Relaxed surfaces of NiRhSb6 (C2/m)

Miller indices refer to the conventional cell with roughly a = 13.2 Å, b = 9.3 Å, c = 9.3 Å, beta = 134.9°. A slab's termination, or an adsorbate's site, needn't be the most stable one. Unless it was free, the lattice is the bulk crystal's, which may come from another functional.

A (110) slab (4 Ni, 4 Rh and 24 Sb atoms), relaxed in RPBE with the first 21 atoms held:
32
Lattice="8.132 0 0 2.7217 7.6701 0 0 0 26.61" pbc="T T F"
Sb 5.272 1.922 5.968
Sb 3.485 4.298 6.016
Sb 8.027 5.539 6.172
Rh 6.862 7.574 7.221
Ni 9.435 3.836 7.31
Sb 7.019 3.085 8.024
Sb 5.263 5.553 8.025
Sb 2.681 1.898 8.214
Sb 9.855 5.155 9.363
Sb 8.19 7.588 9.405
Sb 0.979 0.723 10.426
Ni 6.786 1.918 10.454
Sb 4.46 3.114 10.482
Rh 4.081 5.754 10.454
Sb 8.104 3.919 11.503
Sb 6.438 6.352 11.545
Sb 2.755 1.911 12.565
Sb 6.387 0.64 12.718
Sb 2.745 5.867 12.755
Ni 4.066 0 13.777
Rh 1.361 3.835 13.777
Sb 8.147 1.803 14.78
Sb 4.47 7.083 14.795
Sb 8.036 5.709 15.075
Sb 4.366 1.253 16.06
Sb 2.688 3.669 16.096
Sb 6.081 4.342 16.802
Ni 3.997 5.744 16.82
Rh 6.8 1.832 16.925
Sb 9.891 6.907 17.199
Sb 0.958 2.33 18.138
Sb 5.344 7.561 18.072

A (110) slab with H added as an adsorbate (1 H, 4 Ni, 4 Rh and 24 Sb atoms), relaxed in RPBE with the first 24 atoms held:
33
Lattice="8.132 0 0 2.7217 7.6701 0 0 0 26.61" pbc="T T F"
Sb 0.941 2.335 5.959
Sb 5.33 7.562 6.02
Sb 9.881 6.904 6.924
Rh 6.779 1.843 7.168
Ni 4 5.719 7.25
Sb 6.129 4.374 7.347
Sb 4.346 1.253 8.04
Sb 2.675 3.659 7.999
Sb 8.099 5.759 9.122
Sb 8.108 1.803 9.312
Sb 4.467 7.03 9.274
Ni 4.066 0 10.333
Rh 1.361 3.835 10.333
Sb 6.387 0.64 11.392
Sb 2.745 5.867 11.355
Sb 2.755 1.911 11.545
Sb 8.104 3.919 12.607
Sb 6.438 6.352 12.565
Sb 4.46 3.114 13.628
Sb 0.979 0.723 13.684
Ni 6.786 1.918 13.656
Rh 4.081 5.754 13.656
Sb 9.855 5.155 14.747
Sb 8.19 7.588 14.705
Sb 2.704 1.907 15.873
Sb 7.023 3.08 16.093
Sb 5.273 5.542 16.096
Ni 9.445 3.826 16.79
Rh 6.8 7.59 16.969
Sb 8.118 5.574 17.93
Sb 3.496 4.278 18.099
Sb 5.302 1.923 18.191
H 5.819 7.667 18.241

A (110) slab with H added as an adsorbate (1 H, 4 Ni, 4 Rh and 24 Sb atoms), relaxed in RPBE with the first 21 atoms held:
33
Lattice="8.132 0 0 2.7217 7.6701 0 0 0 26.61" pbc="T T F"
Sb 5.272 1.922 5.968
Sb 3.485 4.298 6.016
Sb 8.027 5.539 6.172
Rh 6.862 7.574 7.221
Ni 9.435 3.836 7.31
Sb 7.019 3.085 8.024
Sb 5.263 5.553 8.025
Sb 2.681 1.898 8.214
Sb 9.855 5.155 9.363
Sb 8.19 7.588 9.405
Sb 0.979 0.723 10.426
Ni 6.786 1.918 10.454
Sb 4.46 3.114 10.482
Rh 4.081 5.754 10.454
Sb 8.104 3.919 11.503
Sb 6.438 6.352 11.545
Sb 2.755 1.911 12.565
Sb 6.387 0.64 12.718
Sb 2.745 5.867 12.755
Ni 4.066 0 13.777
Rh 1.361 3.835 13.777
Sb 8.108 1.835 14.786
Sb 4.439 7.122 14.803
Sb 8.038 5.715 15.054
Sb 4.354 1.263 16.079
Sb 2.651 3.673 16.115
Sb 6.08 4.372 16.81
Ni 3.982 5.756 16.829
Rh 6.743 1.861 17.036
Sb 9.856 6.892 17.228
Sb 5.3 7.6 18.062
Sb 0.941 2.397 18.23
H 6.087 1.799 18.506

A (110) slab with S added as an adsorbate (4 Ni, 4 Rh, 1 S and 24 Sb atoms), relaxed in RPBE with the first 24 atoms held:
33
Lattice="8.132 0 0 2.7217 7.6701 0 0 0 26.61" pbc="T T F"
Sb 0.941 2.335 5.959
Sb 5.33 7.562 6.02
Sb 9.881 6.904 6.924
Rh 6.779 1.843 7.168
Ni 4 5.719 7.25
Sb 6.129 4.374 7.347
Sb 4.346 1.253 8.04
Sb 2.675 3.659 7.999
Sb 8.099 5.759 9.122
Sb 8.108 1.803 9.312
Sb 4.467 7.03 9.274
Ni 4.066 0 10.333
Rh 1.361 3.835 10.333
Sb 6.387 0.64 11.392
Sb 2.745 5.867 11.355
Sb 2.755 1.911 11.545
Sb 8.104 3.919 12.607
Sb 6.438 6.352 12.565
Sb 4.46 3.114 13.628
Sb 0.979 0.723 13.684
Ni 6.786 1.918 13.656
Rh 4.081 5.754 13.656
Sb 9.855 5.155 14.747
Sb 8.19 7.588 14.705
Sb 2.716 1.916 15.864
Sb 7.092 3.093 16.011
Sb 5.377 5.563 16.033
Ni 9.441 3.826 16.841
Rh 6.883 7.588 16.871
Sb 3.594 4.319 18.024
Sb 8.865 6.216 18.041
Sb 5.355 1.95 18.093
S 8.184 3.974 18.705

A (110) slab with S added as an adsorbate (4 Ni, 4 Rh, 1 S and 24 Sb atoms), relaxed in RPBE with the first 21 atoms held:
33
Lattice="8.132 0 0 2.7217 7.6701 0 0 0 26.61" pbc="T T F"
Sb 5.272 1.922 5.968
Sb 3.485 4.298 6.016
Sb 8.027 5.539 6.172
Rh 6.862 7.574 7.221
Ni 9.435 3.836 7.31
Sb 7.019 3.085 8.024
Sb 5.263 5.553 8.025
Sb 2.681 1.898 8.214
Sb 9.855 5.155 9.363
Sb 8.19 7.588 9.405
Sb 0.979 0.723 10.426
Ni 6.786 1.918 10.454
Sb 4.46 3.114 10.482
Rh 4.081 5.754 10.454
Sb 8.104 3.919 11.503
Sb 6.438 6.352 11.545
Sb 2.755 1.911 12.565
Sb 6.387 0.64 12.718
Sb 2.745 5.867 12.755
Ni 4.066 0 13.777
Rh 1.361 3.835 13.777
Sb 8.141 1.809 14.811
Sb 4.486 7.062 14.815
Sb 8.027 5.703 14.98
Sb 4.377 1.287 16.066
Sb 2.725 3.713 16.089
Ni 4.031 5.761 16.908
Rh 6.796 1.851 16.984
Sb 6.314 4.475 17.113
Sb 9.762 6.847 17.166
Sb 5.307 7.662 18.033
Sb 0.944 2.471 18.133
S 8.067 5.627 18.652

A (110) slab with S added as an adsorbate (4 Ni, 4 Rh, 1 S and 24 Sb atoms), relaxed in RPBE with the first 24 atoms held:
33
Lattice="8.132 0 0 2.7217 7.6701 0 0 0 26.61" pbc="T T F"
Sb 0.941 2.335 5.959
Sb 5.33 7.562 6.02
Sb 9.881 6.904 6.924
Rh 6.779 1.843 7.168
Ni 4 5.719 7.25
Sb 6.129 4.374 7.347
Sb 4.346 1.253 8.04
Sb 2.675 3.659 7.999
Sb 8.099 5.759 9.122
Sb 8.108 1.803 9.312
Sb 4.467 7.03 9.274
Ni 4.066 0 10.333
Rh 1.361 3.835 10.333
Sb 6.387 0.64 11.392
Sb 2.745 5.867 11.355
Sb 2.755 1.911 11.545
Sb 8.104 3.919 12.607
Sb 6.438 6.352 12.565
Sb 4.46 3.114 13.628
Sb 0.979 0.723 13.684
Ni 6.786 1.918 13.656
Rh 4.081 5.754 13.656
Sb 9.855 5.155 14.747
Sb 8.19 7.588 14.705
Sb 2.694 1.876 15.842
Sb 7.048 3.063 16.036
Sb 5.296 5.57 16.061
Ni 9.421 3.808 16.771
Rh 6.888 7.588 16.899
Sb 8.429 5.761 18.034
Sb 5.541 1.737 18.126
Sb 3.388 4.44 18.051
S 2.469 6.765 18.719

A (110) slab with S added as an adsorbate (4 Ni, 4 Rh, 1 S and 24 Sb atoms), relaxed in RPBE with the first 24 atoms held:
33
Lattice="8.132 0 0 2.7217 7.6701 0 0 0 26.61" pbc="T T F"
Sb 0.941 2.335 5.959
Sb 5.33 7.562 6.02
Sb 9.881 6.904 6.924
Rh 6.779 1.843 7.168
Ni 4 5.719 7.25
Sb 6.129 4.374 7.347
Sb 4.346 1.253 8.04
Sb 2.675 3.659 7.999
Sb 8.099 5.759 9.122
Sb 8.108 1.803 9.312
Sb 4.467 7.03 9.274
Ni 4.066 0 10.333
Rh 1.361 3.835 10.333
Sb 6.387 0.64 11.392
Sb 2.745 5.867 11.355
Sb 2.755 1.911 11.545
Sb 8.104 3.919 12.607
Sb 6.438 6.352 12.565
Sb 4.46 3.114 13.628
Sb 0.979 0.723 13.684
Ni 6.786 1.918 13.656
Rh 4.081 5.754 13.656
Sb 9.855 5.155 14.747
Sb 8.19 7.588 14.705
Sb 2.705 1.893 15.855
Sb 7.075 3.097 15.991
Sb 5.307 5.582 16.029
Ni 9.444 3.808 16.79
Rh 6.861 7.566 16.906
Sb 5.299 2.051 18.104
Sb 3.516 4.344 18.085
Sb 8.042 5.488 18.083
S 6.516 4.313 19.506

A (110) slab (4 Ni, 4 Rh and 24 Sb atoms), relaxed in RPBE with the first 24 atoms held:
32
Lattice="8.132 0 0 2.7217 7.6701 0 0 0 26.61" pbc="T T F"
Sb 0.941 2.335 5.959
Sb 5.33 7.562 6.02
Sb 9.881 6.904 6.924
Rh 6.779 1.843 7.168
Ni 4 5.719 7.25
Sb 6.129 4.374 7.347
Sb 4.346 1.253 8.04
Sb 2.675 3.659 7.999
Sb 8.099 5.759 9.122
Sb 8.108 1.803 9.312
Sb 4.467 7.03 9.274
Ni 4.066 0 10.333
Rh 1.361 3.835 10.333
Sb 6.387 0.64 11.392
Sb 2.745 5.867 11.355
Sb 2.755 1.911 11.545
Sb 8.104 3.919 12.607
Sb 6.438 6.352 12.565
Sb 4.46 3.114 13.628
Sb 0.979 0.723 13.684
Ni 6.786 1.918 13.656
Rh 4.081 5.754 13.656
Sb 9.855 5.155 14.747
Sb 8.19 7.588 14.705
Sb 2.68 1.9 15.893
Sb 7.023 3.077 16.086
Sb 5.261 5.55 16.084
Ni 9.433 3.841 16.801
Rh 6.863 7.57 16.889
Sb 8.03 5.539 17.934
Sb 5.268 1.921 18.141
Sb 3.483 4.302 18.094
